Relaxed surfaces of Ti9C8 (R-3)

Miller indices refer to the conventional cell with roughly a = 5.3 Å, c = 22.5 Å. A slab's termination, or an adsorbate's site, needn't be the most stable one. Unless it was free, the lattice is the bulk crystal's, which may come from another functional.

A (2-1-16) slab (40 C and 45 Ti atoms), relaxed in r2SCAN:
85
Lattice="9.2014 0 0 3.0671 9.1898 0 0 0 23.5962" pbc="T T F"
C 4.606 4.597 7.439
C 7.663 4.615 7.413
C 10.731 4.594 7.45
C 4.619 7.672 7.429
C 10.717 7.674 7.422
C 1.521 1.513 7.466
C 4.601 1.5 7.461
C 7.68 1.509 7.47
Ti 3.065 3.098 7.549
Ti 6.04 6.018 7.537
Ti 9.292 6.009 7.53
Ti 3.066 9.171 7.454
Ti 2.945 0.09 7.554
Ti 6.255 0.084 7.553
Ti 9.2 3.033 7.586
Ti 6.138 3.081 7.551
Ti 3.068 6.135 7.579
Ti 4.6 1.52 9.529
C 3.048 0.005 9.612
C 6.151 0.003 9.612
C 9.2 3.038 9.637
C 3.071 3.056 9.637
C 6.131 3.052 9.634
Ti 7.668 4.634 9.635
C 6.133 6.138 9.608
C 9.203 6.135 9.6
C 3.065 6.161 9.622
Ti 4.667 7.575 9.624
Ti 10.666 7.579 9.624
Ti 1.612 1.604 9.672
Ti 7.588 1.612 9.669
Ti 1.539 4.605 9.661
Ti 4.595 4.568 9.683
Ti 7.669 7.671 9.726
Ti 9.2 3.055 11.705
C 1.542 1.534 11.798
C 7.66 1.537 11.799
Ti 2.981 3.146 11.82
Ti 6.22 3.143 11.814
C 1.532 4.582 11.816
C 4.603 4.571 11.816
C 7.666 4.585 11.809
Ti 6.134 6.13 11.798
Ti 9.203 6.1 11.814
Ti 3.065 6.161 11.782
C 4.602 7.676 11.788
C 7.666 7.69 11.781
C 10.736 7.679 11.781
Ti 6.048 9.118 11.783
Ti 9.288 9.115 11.777
Ti 9.203 0.016 11.891
Ti 1.613 1.459 13.928
Ti 7.589 1.467 13.924
Ti 4.599 4.59 13.87
Ti 7.673 7.693 13.913
Ti 10.729 7.656 13.935
C 3.071 0.019 13.962
C 6.13 0.015 13.959
C 9.202 0.033 13.959
C 3.051 3.068 13.984
C 6.153 3.066 13.984
Ti 1.603 4.682 13.972
Ti 7.601 4.686 13.972
C 3.066 6.126 13.996
C 6.135 6.123 13.989
C 9.203 6.1 13.974
Ti 4.601 7.627 13.962
Ti 4.602 1.551 14.067
Ti 9.203 0.038 16.01
Ti 2.946 2.987 16.043
Ti 6.257 2.981 16.043
Ti 9.2 6.125 16.017
Ti 6.13 9.18 16.046
Ti 9.203 9.163 16.048
C 1.522 1.562 16.126
C 4.601 1.571 16.135
C 7.68 1.558 16.13
Ti 9.203 3.09 16.142
Ti 6.228 6.242 16.059
Ti 2.977 6.252 16.066
C 10.739 7.667 16.147
C 1.551 4.587 16.175
C 7.65 4.589 16.167
C 4.605 7.645 16.184
C 7.663 7.663 16.157
